Relaxed structures from a DFT study of an O dangling bond (backed by one Si) near the interface of SiO2 on Si(111)

They can include metastable forms and reference structures, such as a clean host or a free molecule. Learned potentials proposed many of the starting structures, and made any amorphous part.

A periodic cell (H11O170Si364, charge -1), relaxed in HSE06:
545
Lattice="11.5491 13.3358 0 -11.5491 13.3358 0 -0.2515 0.7446 30.4363" pbc="T T T"
Si -2.01 3.616 0.561
Si -2.013 16.96 0.558
Si -0.108 0.28 0.703
Si 1.956 3.453 0.749
Si 0.026 6.894 0.707
Si 3.739 6.935 0.702
Si -5.95 10.337 0.694
Si -1.967 10.262 0.675
Si 1.845 10.28 0.73
Si 5.592 10.327 0.681
Si -3.944 13.544 0.656
Si 7.603 13.542 0.66
Si -0.11 13.622 0.697
Si 0.021 20.239 0.735
Si 3.754 20.268 0.738
Si -1.971 23.595 0.678
Si 1.847 23.615 0.739
Si -7.772 13.73 0.797
Si 3.773 13.73 0.793
Si 1.954 16.794 0.755
Si -5.877 16.935 0.833
Si 5.674 16.935 0.84
Si -3.934 6.854 0.853
Si -3.934 20.191 0.857
Si -0.09 2.506 1.446
Si -3.962 9.17 1.354
Si 7.582 9.17 1.354
Si 1.846 12.523 1.446
Si -3.903 15.802 1.406
Si -0.093 15.847 1.442
Si 7.647 15.799 1.41
Si 1.893 5.722 1.477
Si -1.937 5.803 1.477
Si -0.061 9.131 1.481
Si 3.745 9.147 1.517
Si -7.798 9.153 1.526
Si -9.699 12.523 1.453
Si -5.877 12.525 1.512
Si -2.009 12.476 1.475
Si 5.667 12.518 1.501
Si 9.539 12.474 1.478
Si -1.941 19.14 1.491
Si 1.894 19.062 1.487
Si -0.062 22.475 1.496
Si -5.9 19.161 1.569
Si 5.661 19.155 1.589
Si -7.729 15.84 1.765
Si 3.819 15.839 1.765
Si -0.079 2.493 3.822
Si -1.963 5.801 3.834
Si 1.87 5.775 3.842
Si -0.075 9.137 3.833
Si -3.934 9.159 3.755
Si 7.612 9.159 3.755
Si -9.702 12.499 3.823
Si -2.003 12.481 3.83
Si 1.844 12.498 3.817
Si 9.544 12.48 3.833
Si -3.905 15.808 3.792
Si -0.08 15.83 3.82
Si 7.644 15.806 3.796
Si -1.965 19.137 3.844
Si -0.075 22.477 3.845
Si 3.77 9.148 3.862
Si -7.776 9.151 3.87
Si -5.859 12.497 3.864
Si 5.686 12.494 3.856
Si 1.87 19.112 3.85
Si -5.872 19.16 3.903
Si 5.683 19.158 3.918
Si -7.759 15.824 4.052
Si 3.789 15.823 4.052
Si -3.907 4.698 4.601
Si -0.059 4.696 4.647
Si -2.014 8.039 4.593
Si 1.848 8.014 4.611
Si -5.836 8.06 4.636
Si 5.709 8.058 4.631
Si -7.787 11.382 4.639
Si -3.927 11.363 4.606
Si -0.074 11.369 4.606
Si 3.759 11.38 4.633
Si 7.618 11.363 4.605
Si -1.993 14.705 4.614
Si 9.557 14.704 4.616
Si -3.914 18.036 4.596
Si -2.017 21.377 4.596
Si 1.85 21.352 4.615
Si -0.074 24.709 4.613
Si 3.776 4.723 4.727
Si -9.725 14.701 4.667
Si -5.805 14.702 4.678
Si 1.823 14.699 4.664
Si 5.743 14.698 4.675
Si -0.059 18.031 4.65
Si 3.777 18.057 4.73
Si -3.908 4.707 6.96
Si -0.064 4.703 6.995
Si -2.005 8.039 6.965
Si 1.852 8.026 6.965
Si -5.836 8.053 6.991
Si 5.71 8.053 6.988
Si -7.779 11.377 6.998
Si -3.918 11.361 6.968
Si -0.078 11.369 6.965
Si 3.767 11.375 6.993
Si 7.627 11.361 6.968
Si -9.717 14.697 7.022
Si -5.821 14.697 7.02
Si -1.996 14.704 6.975
Si 1.831 14.695 7.018
Si 5.727 14.695 7.018
Si 9.553 14.704 6.977
Si -3.913 18.043 6.957
Si -0.064 18.038 6.997
Si -2.007 21.376 6.967
Si 1.853 21.363 6.968
Si -0.078 24.708 6.97
Si 3.779 4.715 7.052
Si 3.78 18.049 7.054
Si -0.091 0.247 7.792
Si -1.994 3.594 7.756
Si 1.85 3.591 7.795
Si -3.92 6.927 7.773
Si -0.072 6.932 7.761
Si 3.782 6.944 7.78
Si 1.838 10.248 7.752
Si -5.843 10.272 7.777
Si -1.994 10.258 7.767
Si 5.701 10.271 7.776
Si -7.769 13.6 7.79
Si -3.904 13.575 7.775
Si -0.092 13.579 7.788
Si 3.779 13.598 7.787
Si 7.644 13.576 7.775
Si -5.824 16.932 7.765
Si -1.997 16.93 7.752
Si 1.85 16.924 7.792
Si 5.727 16.93 7.764
Si -3.924 20.263 7.771
Si -0.072 20.268 7.758
Si 3.784 20.279 7.779
Si -1.996 23.596 7.766
Si 1.839 23.585 7.752
Si -1.994 3.601 10.104
Si 1.853 3.596 10.141
Si -3.92 6.931 10.139
Si -0.059 6.934 10.121
Si 3.782 6.933 10.126
Si 1.831 10.24 10.107
Si -5.839 10.268 10.134
Si -1.99 10.263 10.134
Si 5.703 10.268 10.133
Si -3.913 13.575 10.125
Si -0.096 13.578 10.145
Si 7.634 13.577 10.125
Si 11.454 13.582 10.149
Si -5.816 16.931 10.107
Si -1.996 16.936 10.1
Si 1.853 16.928 10.136
Si 5.735 16.93 10.107
Si -3.925 20.267 10.136
Si -0.06 20.269 10.117
Si 3.785 20.268 10.123
Si -1.993 23.601 10.132
Si 1.832 23.578 10.105
Si -7.769 13.6 10.154
Si 3.778 13.598 10.152
Si -0.085 2.484 10.893
Si -1.98 5.827 10.892
Si 1.866 5.819 10.923
Si -7.778 9.156 10.879
Si -3.909 9.16 10.924
Si 3.767 9.155 10.887
Si -9.708 12.458 10.885
Si -5.838 12.484 10.936
Si 1.841 12.457 10.885
Si 5.71 12.484 10.936
Si -3.899 15.8 10.886
Si -0.087 15.816 10.885
Si 3.805 15.849 10.89
Si 7.651 15.8 10.889
Si -7.745 15.851 10.892
Si -5.854 19.141 10.913
Si 5.699 19.141 10.912
Si -1.982 19.162 10.884
Si 1.867 19.152 10.912
Si -3.914 22.498 10.917
Si -0.085 22.476 10.944
Si -0.084 9.139 10.953
Si -2.017 12.474 10.965
Si 9.531 12.476 10.964
Si -0.079 2.49 13.235
Si -1.96 5.832 13.239
Si 3.757 9.15 13.227
Si -9.717 12.443 13.228
Si 1.831 12.44 13.229
Si -3.885 15.796 13.232
Si -0.081 15.819 13.226
Si 7.666 15.797 13.235
Si -7.73 15.88 13.237
Si 3.821 15.876 13.235
Si -1.965 19.167 13.229
Si 3.765 22.489 13.216
Si 1.879 5.82 13.285
Si -0.097 9.127 13.332
Si -3.9 9.161 13.286
Si -5.84 12.486 13.3
Si -2.041 12.483 13.338
Si 5.706 12.487 13.301
Si 9.506 12.487 13.336
Si -5.861 19.129 13.272
Si 5.693 19.129 13.27
Si 1.88 19.151 13.272
Si -3.91 22.501 13.277
Si -0.099 22.466 13.321
Si -9.66 14.706 13.837
Si 1.89 14.705 13.834
Si -3.878 4.695 13.937
Si -5.849 8.043 13.944
Si 5.696 8.042 13.948
Si -3.882 18.03 13.931
Si -0.048 4.705 14.04
Si -7.779 11.358 14.021
Si 3.769 11.357 14.027
Si -5.829 14.739 14.022
Si 5.722 14.739 14.025
Si -0.051 18.037 14.017
Si 1.87 21.37 14.048
Si 1.865 8.036 14.08
Si -0.114 11.368 14.075
Si -1.974 14.722 14.114
Si 9.577 14.724 14.119
Si -2.035 21.348 14.131
Si -0.117 24.705 14.066
Si -2.027 8.006 14.155
Si -3.956 11.352 14.185
Si 7.592 11.354 14.182
Si -7.777 18.064 14.192
Si 3.775 18.063 14.181
Si -9.619 14.683 16.117
Si 1.931 14.681 16.115
Si -3.856 17.994 16.242
Si 7.701 17.997 16.25
Si -5.849 8.04 16.258
Si 5.69 8.039 16.262
Si -0.011 4.729 16.388
Si 1.86 8.033 16.439
Si -7.809 11.345 16.366
Si 3.735 11.342 16.371
Si -0.171 11.36 16.433
Si -5.832 14.75 16.363
Si 5.719 14.751 16.368
Si -0.018 18.048 16.362
Si 1.883 21.373 16.399
Si -0.177 24.697 16.422
Si -1.943 14.746 16.505
Si 9.607 14.751 16.51
Si -2.075 21.281 16.526
Si -2.042 7.93 16.556
Si -3.998 11.329 16.602
Si 7.546 11.332 16.598
Si -7.776 18.073 16.639
Si 3.778 18.072 16.626
Si -7.749 13.586 17.022
Si 3.801 13.584 17.022
Si 1.769 10.279 17.124
Si -11.479 13.623 17.054
Si 0.072 13.624 17.055
Si 1.821 16.789 17.14
Si 1.768 23.613 17.087
Si 1.817 3.449 17.154
Si -1.921 3.689 17.247
Si -4.088 6.795 17.156
Si -3.937 13.641 17.164
Si 7.616 13.642 17.166
Si -5.744 16.981 17.158
Si -1.93 17.019 17.233
Si 5.81 16.984 17.158
Si -4.102 20.122 17.155
Si -0.036 20.263 17.16
Si -0.024 6.911 17.278
Si 3.848 7.062 17.314
Si -5.988 10.155 17.265
Si -2.057 10.159 17.309
Si 5.561 10.155 17.268
Si 3.86 20.392 17.301
Si -2.064 23.501 17.304
H -7.805 13.622 18.5
H 3.741 13.626 18.5
O -11.001 13.785 18.629
O 0.553 13.804 18.63
O 1.529 2.978 18.723
O -4.644 6.475 18.699
O 1.529 16.338 18.715
O -4.635 19.798 18.701
O 1.658 23.645 18.718
O 1.67 10.357 18.75
O -4.127 13.858 18.785
O 7.431 13.851 18.789
O -5.389 17.212 18.758
O 6.151 17.223 18.763
O -1.813 3.928 18.879
O 4.141 7.463 18.907
O -6.299 9.85 18.876
O 5.262 9.854 18.877
O -1.812 17.259 18.867
O 4.141 20.786 18.901
O -2.017 23.295 18.949
O -2.011 9.964 18.953
Si -10.354 14.956 19.546
Si 1.199 14.979 19.537
Si 0.176 20.163 19.491
Si 0.246 6.808 19.653
Si -4.989 18.511 19.657
Si 6.576 18.519 19.651
Si -6.999 8.731 19.848
H 1.316 5.835 19.916
Si 4.55 8.742 19.856
H 1.217 19.181 19.868
O -1.285 19.62 20.028
O -1.239 6.253 20.105
O 0.625 8.334 20.079
O -3.569 11.684 20.093
O 7.966 11.671 20.104
O 0.617 21.625 20.093
Si 1.626 22.901 20.141
Si -2.003 4.824 20.234
Si 1.635 9.592 20.175
Si -3.523 13.289 20.155
Si 8.026 13.278 20.16
Si -2.021 18.171 20.203
O -2.014 13.812 20.329
O 9.541 13.77 20.345
O -9.018 14.405 20.261
O 2.542 14.447 20.257
Si -2.64 10.393 20.377
Si -2.649 23.72 20.377
O -3.601 4.937 20.454
O 3.171 9.239 20.521
O -3.609 18.254 20.456
O 3.153 22.533 20.512
O 0.115 1.893 20.704
O 0.124 15.256 20.701
O -6.237 18.705 20.664
O 5.325 18.71 20.676
O -6.006 8.497 21.126
O 5.554 8.501 21.12
O -3.557 9.255 21.052
O -3.548 22.578 21.065
O 1.133 10.68 21.247
O 1.126 23.982 21.218
O -1.487 10.743 21.423
O -4.353 13.813 21.397
O 7.192 13.819 21.394
Si -0.913 14.244 21.42
Si 10.635 14.222 21.437
O -1.483 24.06 21.417
O -1.439 4.102 21.535
O -6.792 14.707 21.529
O 4.762 14.735 21.545
O -1.398 17.516 21.521
Si -8.39 14.793 21.693
Si 3.166 14.813 21.692
O -0.155 12.921 21.923
O -0.143 26.234 21.937
Si -4.826 9.157 22.049
Si -0.115 11.308 22.029
Si -0.108 24.626 22.013
Si 6.719 9.154 22.053
O -8.845 16.283 22.11
O 2.717 16.312 22.122
Si 5.198 18.845 22.285
Si -6.416 18.867 22.279
O 1.242 6.685 22.379
Si -5.528 14.214 22.386
Si 6.025 14.217 22.392
O -5.242 10.613 22.617
O 6.312 10.617 22.614
O -1.539 15.132 22.628
O 9.998 15.087 22.649
O 1.405 20.194 22.586
O -4.904 6.084 22.682
O 3.91 6.455 22.733
O -4.945 19.429 22.67
O -8.897 13.764 22.845
O 2.639 13.793 22.839
O 3.95 19.78 22.762
Si -1.113 3.314 22.886
Si -1.117 16.689 22.864
H 0.623 20.599 22.96
O -6.439 17.439 23.054
O 5.118 17.442 23.083
O 0.424 16.758 23.245
O 0.421 3.326 23.263
O -5.963 12.972 23.29
O 5.578 12.973 23.285
Si 2.355 6.357 23.39
O -4.431 8.393 23.44
O -4.966 15.341 23.374
O 6.59 15.339 23.388
O -4.434 21.732 23.445
Si 1.993 3.414 23.506
Si 1.989 16.734 23.512
O 0.017 24.166 23.542
O -0.019 10.904 23.571
Si 2.558 19.693 23.608
Si -5.509 11.564 23.889
Si 6.029 11.562 23.885
O 2.432 4.832 24.021
Si -4.506 6.885 24.01
Si -4.54 20.216 23.998
O -1.859 3.978 24.14
Si -5.574 16.619 24.127
O -1.854 17.353 24.122
O 2.432 18.16 24.057
Si 5.994 16.612 24.153
Si -9.265 14.064 24.402
Si 2.266 14.058 24.4
O -3.121 6.314 24.641
O -9.163 15.646 24.636
O 2.368 15.648 24.645
O -3.136 19.654 24.617
O -10.781 13.614 24.687
O 0.741 13.649 24.672
O -6.731 11.055 24.806
O 4.803 11.059 24.797
O -4.33 17.386 24.787
O 7.224 17.393 24.81
O 2.266 7.166 24.863
O 2.275 10.888 24.946
O -4.221 11.75 24.866
O 7.316 11.752 24.865
H -1.697 13.129 24.886
H 9.867 13.123 24.883
Si 0.691 10.599 24.977
O 2.373 20.491 25.015
Si 0.719 23.924 24.962
O 2.298 24.22 24.959
Si -2.895 4.751 25.066
Si -2.917 18.093 25.053
O -5.744 19.962 25.064
O 5.81 19.967 25.055
O 0.506 9.066 25.344
O 3.294 13.252 25.345
O 0.582 22.364 25.304
O -8.236 13.255 25.353
O -6.519 16.186 25.363
O 5.03 16.193 25.378
Si -8.004 11.675 25.584
Si 3.523 11.664 25.574
Si -0.441 13.097 25.63
Si -0.428 26.415 25.63
Si 1.419 7.901 25.988
O -0.001 24.892 26.034
O 0.014 11.597 26.06
Si 1.469 21.278 26.098
Si -4.011 11.975 26.457
Si 7.514 11.968 26.459
O -2.462 4.637 26.622
O -2.469 17.979 26.607
Si -5.824 19.598 26.637
Si 5.736 19.619 26.637
O 0.306 7.116 26.919
O -2.616 11.29 26.908
O 8.919 11.299 26.912
O -4.022 13.539 26.852
O 7.487 13.532 26.857
O -0.595 14.008 26.946
Si -6.455 16.588 26.921
Si 5.095 16.602 26.938
O 10.972 13.965 26.962
O -5.74 18.036 27.033
O 5.795 18.059 27.039
O 0.342 20.473 26.965
O 2.437 8.523 27.114
O -4.517 7.046 27.174
O -7.79 11.456 27.177
O 3.745 11.46 27.168
O -4.523 20.358 27.182
O 2.464 21.926 27.199
O 4.357 6.768 27.287
O 6.345 11.235 27.264
O -5.189 11.263 27.273
O 4.364 20.149 27.268
O -7.902 16.651 27.611
O 3.643 16.665 27.614
O -5.627 15.461 27.72
O 5.927 15.486 27.741
O -0.611 3.148 27.821
O -0.924 9.371 27.817
O -3.06 15.747 27.822
O 8.499 15.726 27.809
O -0.618 16.512 27.825
O -0.928 22.712 27.798
Si -2.127 3.698 27.894
O -9.975 15.111 27.94
O 1.565 15.135 27.932
Si -2.138 17.054 27.893
Si -0.638 7.777 28.049
Si 3.71 8.061 27.976
O -6.669 9.239 28.036
O 4.835 9.217 27.989
Si -6.539 10.844 28.005
Si 4.986 10.816 27.986
Si -4.244 14.688 27.962
Si 7.301 14.686 27.967
Si -0.033 15.018 28.049
Si 3.759 21.424 28.026
Si -0.022 1.658 28.053
O -2.086 7.053 28.103
Si -2.238 10.27 28.1
O -2.082 20.388 28.086
Si -0.648 21.127 28.075
Si -2.25 23.607 28.095
Si -3.576 7.633 28.307
O -3.482 9.242 28.277
Si -3.58 20.958 28.299
O -3.483 22.569 28.264
Si -8.85 15.971 28.708
Si 2.692 15.983 28.71
O -2.335 4.411 29.341
O -2.342 17.774 29.337
O -0.447 1.075 29.5
O 0.013 7.594 29.517
O 3.341 7.704 29.504
O -2.08 11.109 29.47
O 5.053 11.318 29.513
O -6.486 11.355 29.527
O -4.239 14.079 29.457
O 7.31 14.078 29.461
O -0.45 14.426 29.493
O -0.004 20.955 29.54
O 3.388 21.02 29.534
O -2.082 24.43 29.472
O 1.998 3.811 29.598
O -8.036 14.911 29.638
O 3.503 14.917 29.634
O 1.997 17.161 29.6
O -4.268 7.222 29.691
H 1.612 10.992 29.675
O -4.247 20.554 29.696
H 1.611 24.323 29.684
H -6.287 17.684 29.79
H 5.264 17.695 29.797
